Relaxed structures: P3221 SiO2(01-11) on Immm Li2PdO2(001)

2 cells of SiO2(01-11) on 6 of Li2PdO2(001), with [11-2-3] along [010]; the film is strained by +3.5% and −3.0% in the plane and +0.1% along its normal. The learned potential PET-MAD placed the film on the substrate, for up to three pairs of terminations. DFT then relaxed up to 6 Å on each side of the interface, with the rest of the substrate held and the rest of the film rigid, and the same atoms of each slab alone.

The interface (60 Li, 132 O, 30 Pd and 36 Si atoms), relaxed in r2SCAN+rVV10:
258
Lattice="0 7.4641 0 -8.9654 -3.7321 0 0 0 56" pbc="T T F"
Li -7.477 -1.872 7.082
Li -7.477 1.86 7.082
Li -4.489 1.86 7.082
Li -1.5 1.86 7.082
Li -4.489 5.592 7.082
Li -1.5 5.592 7.082
O -7.473 -0.007 7.213
O -4.485 -0.007 7.213
O -1.496 -0.007 7.213
O -7.473 3.725 7.213
O -4.485 3.725 7.213
O -1.496 3.725 7.213
Pd -5.977 -0.004 8.567
Pd -2.989 -0.005 8.567
Pd -5.977 3.728 8.567
Pd -2.989 3.728 8.567
Pd -0.001 3.728 8.567
Pd -0.001 7.46 8.567
O -7.472 -0.003 9.968
O -4.484 -0.003 9.968
O -1.495 -0.003 9.968
O -7.472 3.729 9.968
O -4.484 3.729 9.968
O -1.495 3.729 9.968
Li -7.472 -1.87 10.435
Li -7.472 1.862 10.435
Li -4.484 1.862 10.435
Li -1.495 1.862 10.435
Li -4.484 5.595 10.435
Li -1.495 5.594 10.435
Li -8.963 -0.003 11.318
Li -5.975 -0.003 11.318
Li -2.986 -0.003 11.318
Li -8.963 3.729 11.318
Li -5.975 3.729 11.318
Li -2.986 3.729 11.318
O -5.977 -1.869 11.772
O -5.977 1.863 11.772
O -2.988 1.863 11.772
O 0 1.863 11.772
O -2.988 5.595 11.772
O 0 5.595 11.772
Pd -7.471 -1.866 13.154
Pd -4.483 -1.866 13.154
Pd -7.471 1.866 13.154
Pd -4.483 1.866 13.154
Pd -1.494 1.866 13.154
Pd -1.494 5.598 13.154
O -5.977 -1.866 14.541
O -5.977 1.866 14.541
O -2.988 1.866 14.541
O 0 1.866 14.541
O -2.988 5.598 14.541
O 0 5.598 14.541
Li -5.977 0 14.987
Li -2.988 0 14.987
Li 0 0 14.987
Li -5.977 3.732 14.987
Li -2.988 3.732 14.987
Li 0 3.732 14.987
Li -7.471 -1.866 15.9
Li -4.483 -1.866 15.9
Li -7.471 1.866 15.9
Li -4.483 1.866 15.9
Li -1.494 1.866 15.9
Li -1.494 5.598 15.9
O -7.471 0 16.347
O -4.483 0 16.347
O -1.494 0 16.347
O -7.471 3.732 16.347
O -4.483 3.732 16.347
O -1.494 3.732 16.347
Pd -5.977 0 17.734
Pd -2.988 0 17.734
Pd 0 0 17.734
Pd -5.977 3.732 17.734
Pd -2.988 3.732 17.734
Pd 0 3.732 17.734
O -7.471 0 19.12
O -4.483 0 19.12
O -1.494 0 19.12
O -7.471 3.732 19.12
O -4.483 3.732 19.12
O -1.494 3.732 19.12
Li -7.471 -1.866 19.567
Li -4.483 -1.866 19.567
Li -7.471 1.866 19.567
Li -4.483 1.866 19.567
Li -1.494 1.866 19.567
Li -1.494 5.598 19.567
Li -5.977 0 20.48
Li -2.988 0 20.48
Li 0 0 20.48
Li -5.977 3.732 20.48
Li -2.988 3.732 20.48
Li 0 3.732 20.48
O -5.977 -1.866 20.926
O -5.977 1.866 20.926
O -2.988 1.866 20.926
O 0 1.866 20.926
O -2.988 5.598 20.926
O 0 5.598 20.926
Pd -7.471 -1.866 22.313
Pd -4.483 -1.866 22.313
Pd -7.471 1.866 22.313
Pd -4.483 1.866 22.313
Pd -1.494 1.866 22.313
Pd -1.494 5.598 22.313
O -5.975 -1.86 23.698
O -5.975 1.841 23.698
O -2.988 1.904 23.699
O -0.001 1.91 23.696
O -2.984 5.595 23.701
O 0 5.557 23.701
Li -5.896 -0.009 24.107
Li -2.97 0.022 24.097
Li 0.001 0.002 24.068
Li -5.995 3.721 24.09
Li -3.059 3.749 24.116
Li -8.964 0 24.25
Li -7.47 -1.905 25.055
Li -4.471 -1.858 25.068
Li -7.46 1.838 25.055
Li -4.478 1.874 25.115
Li -1.502 1.902 25.078
Li -1.488 5.645 25.09
O -1.523 0.055 25.35
O -7.414 3.69 25.352
O -4.584 0.006 25.485
O -4.35 3.745 25.526
O -7.586 -0.076 25.721
O -1.387 3.796 25.75
Pd -8.954 -3.655 26.688
Pd -2.981 0.049 26.799
Pd -5.955 3.766 26.809
Pd -5.963 -0.156 26.984
Pd -2.979 3.821 27.022
Pd -8.947 -0.032 27.153
O -1.411 0.265 28.029
O -4.448 -0.046 28.147
O -7.511 3.753 28.052
Li -7.424 1.935 28.243
O -4.535 3.786 28.214
O -1.641 3.842 28.706
Li -4.373 5.626 28.716
Li -7.993 -2.164 28.773
O -6.985 -0.571 28.784
Li -2.082 1.821 28.757
Li -4.591 1.974 29.093
Li -0.405 6.821 29.337
O -8.138 1.873 29.903
O -3.299 1.113 30.004
Si -1.923 4.41 30.226
Si -6.496 -0.761 30.335
O -2.013 6.055 30.345
O -5.228 -1.788 30.592
O -5.824 3.068 30.607
O -0.893 0.859 30.726
Si -2.408 0.151 30.84
O -3.366 3.923 30.771
O -7.717 -1.65 30.948
Si -7.034 2.024 31.005
O -6.243 0.587 31.177
O -0.891 3.596 31.196
Si -4.867 4.201 31.257
Si -0.263 2.139 31.503
O -2.858 0.115 32.388
O -7.601 2.558 32.408
O -4.935 4.088 32.89
O -0.361 1.807 33.071
Si -3.275 0.613 33.858
O -7.141 -0.881 33.952
Si -7.779 2.533 33.992
O -2.705 4.811 33.963
O -3.386 2.226 34.065
O -4.697 -0.058 34.216
Si -3.932 3.768 34.151
Si -8.291 -1.957 34.303
O -0.252 5.612 34.281
O -7.672 4.04 34.559
O -6.629 1.642 34.688
O -2.187 -0.122 34.824
Si -6.177 0.097 34.798
Si -1.747 5.776 34.834
O -0.138 2.207 35.606
O -4.621 4.073 35.606
O -6.273 -0.381 36.344
O -1.79 5.217 36.344
Si -0.233 2.086 37.212
Si -4.716 3.952 37.212
O -4.019 0.481 37.293
O -8.501 2.347 37.293
Si -5.267 -0.497 37.604
O -1.585 1.291 37.571
O -6.067 3.157 37.571
Si -0.784 5.101 37.604
O -7.984 -2.531 37.812
O -3.501 3.067 37.812
O -0.269 3.58 37.832
O -4.752 5.446 37.832
Si -3.085 1.523 38.09
Si -7.568 3.389 38.09
O -6.009 0.029 38.931
O -1.526 5.627 38.931
O -3.178 1.173 39.669
O -7.661 3.039 39.669
Si -6.104 -0.092 40.536
Si -1.621 5.506 40.536
O -0.924 2.034 40.617
O -5.407 3.901 40.617
O -7.455 -0.888 40.896
Si -2.172 1.057 40.928
Si -6.655 2.923 40.928
O -2.973 4.711 40.896
O -4.889 -0.977 41.137
O -0.406 4.621 41.137
O -1.657 -0.464 41.157
O -6.14 1.402 41.157
Si -8.956 -0.655 41.414
Si -4.473 4.943 41.414
O -2.914 1.583 42.255
O -7.396 3.449 42.255
O -0.084 2.727 42.994
O -4.566 4.593 42.994
O -6.801 -0.102 43.881
Si -3.028 1.487 43.859
Si -7.511 3.353 43.859
O -2.319 5.496 43.881
Si -8.032 -1.078 44.234
O -4.398 0.739 44.217
O -8.881 2.605 44.217
Si -3.549 4.52 44.234
O -7.515 -2.61 44.543
O -1.827 0.616 44.501
O -6.31 2.482 44.501
O -3.032 2.989 44.543
Si -5.9 0.923 44.755
Si -1.417 6.522 44.755
O -8.799 -0.52 45.533
O -4.316 5.078 45.533
O -6.059 0.499 46.292
O -1.576 6.097 46.292
Si -8.933 -0.537 47.135
O -3.782 1.372 47.07
O -8.264 3.238 47.07
Si -4.45 5.062 47.135
Si -7.344 -3.036 47.398
O -1.324 2.318 47.438
Si -2.862 2.562 47.398
O -5.807 4.184 47.438
O -7.779 -1.555 47.715
Si -5.157 0.549 47.69
O -3.296 4.043 47.715
Si -0.674 6.147 47.69
O -4.538 -0.988 47.81
O -0.055 4.61 47.81
O -5.762 1.235 48.911
O -1.279 6.833 48.911

The strained slab of P3221 SiO2(01-11) alone (72 O and 36 Si atoms), relaxed in r2SCAN+rVV10:
108
Lattice="0 7.4641 0 -8.9654 -3.7321 0 0 0 32" pbc="T T F"
O -3.669 -0.194 6.604
O -6.833 0.477 6.579
O -1.36 1.223 7.282
O -5.447 2.659 7.303
O -5.485 -2.133 7.455
Si -6.455 -0.851 7.523
Si -2.59 0.158 7.625
O -7.867 -1.626 7.67
Si -6.439 1.5 7.807
O -3.253 4.044 7.752
Si -4.846 3.978 7.984
Si -0.412 2.139 8.179
O -0.8 3.731 8.343
O -1.77 6.261 8.321
Si -2.029 4.72 8.497
O -5.955 0.2 8.72
O -7.528 2.281 8.777
O -3.167 0.854 9.016
O -4.952 3.75 9.624
O -0.42 1.592 9.71
Si -7.735 2.321 10.386
O -2.593 4.626 10.359
O -7.048 -1.195 10.612
Si -3.266 0.617 10.569
Si -3.913 3.575 10.832
O -0.192 5.346 10.765
Si -8.313 -2.151 10.898
O -4.557 -0.249 11.006
O -6.586 1.458 11.121
O -7.76 3.795 11.057
O -2.054 -0.275 11.212
O -3.29 2.135 11.179
Si -6.125 -0.082 11.328
Si -1.634 5.657 11.372
O -0.125 2.194 12.182
O -4.607 4.06 12.182
O -6.26 -0.394 12.921
O -1.777 5.204 12.921
Si -0.22 2.073 13.788
Si -4.702 3.939 13.788
O -4.005 0.468 13.869
O -8.488 2.333 13.869
O -1.572 1.278 14.148
O -6.054 3.144 14.148
Si -5.253 -0.51 14.18
Si -0.771 5.088 14.18
O -7.971 -2.544 14.389
O -3.488 3.054 14.389
O -0.256 3.567 14.408
O -4.739 5.433 14.408
Si -3.072 1.51 14.666
Si -7.554 3.376 14.666
O -5.995 0.016 15.507
O -1.513 5.614 15.507
O -3.165 1.159 16.245
O -7.648 3.026 16.245
Si -6.09 -0.105 17.113
Si -1.608 5.493 17.113
O -0.911 2.021 17.194
O -5.393 3.887 17.194
O -7.442 -0.901 17.472
Si -2.159 1.044 17.504
Si -6.641 2.91 17.504
O -2.959 4.697 17.472
O -4.876 -0.99 17.713
O -1.644 -0.478 17.733
O -6.127 1.388 17.733
O -0.393 4.608 17.713
Si -8.942 -0.668 17.991
Si -4.46 4.93 17.991
O -2.901 1.57 18.831
O -7.383 3.436 18.831
O -0.07 2.713 19.57
O -4.553 4.579 19.57
Si -3.015 1.474 20.436
Si -7.498 3.34 20.436
O -6.788 -0.115 20.457
O -2.305 5.483 20.457
Si -8.019 -1.091 20.811
O -4.385 0.726 20.793
O -8.867 2.592 20.793
Si -3.536 4.507 20.811
O -7.502 -2.623 21.119
O -1.814 0.603 21.077
O -6.297 2.469 21.077
O -3.019 2.975 21.119
Si -5.887 0.91 21.332
Si -1.404 6.508 21.332
O -8.786 -0.533 22.11
O -4.303 5.065 22.11
O -6.045 0.486 22.868
O -1.563 6.084 22.868
O -3.768 1.359 23.647
O -8.251 3.225 23.647
Si -8.919 -0.55 23.711
Si -4.437 5.048 23.711
Si -7.331 -3.049 23.974
O -1.311 2.305 24.015
Si -2.848 2.549 23.974
O -5.794 4.171 24.015
O -7.765 -1.568 24.291
Si -5.144 0.536 24.267
O -3.283 4.03 24.291
Si -0.661 6.134 24.267
O -4.525 -1.001 24.386
O -0.042 4.597 24.386
O -5.749 1.222 25.487
O -1.266 6.82 25.487
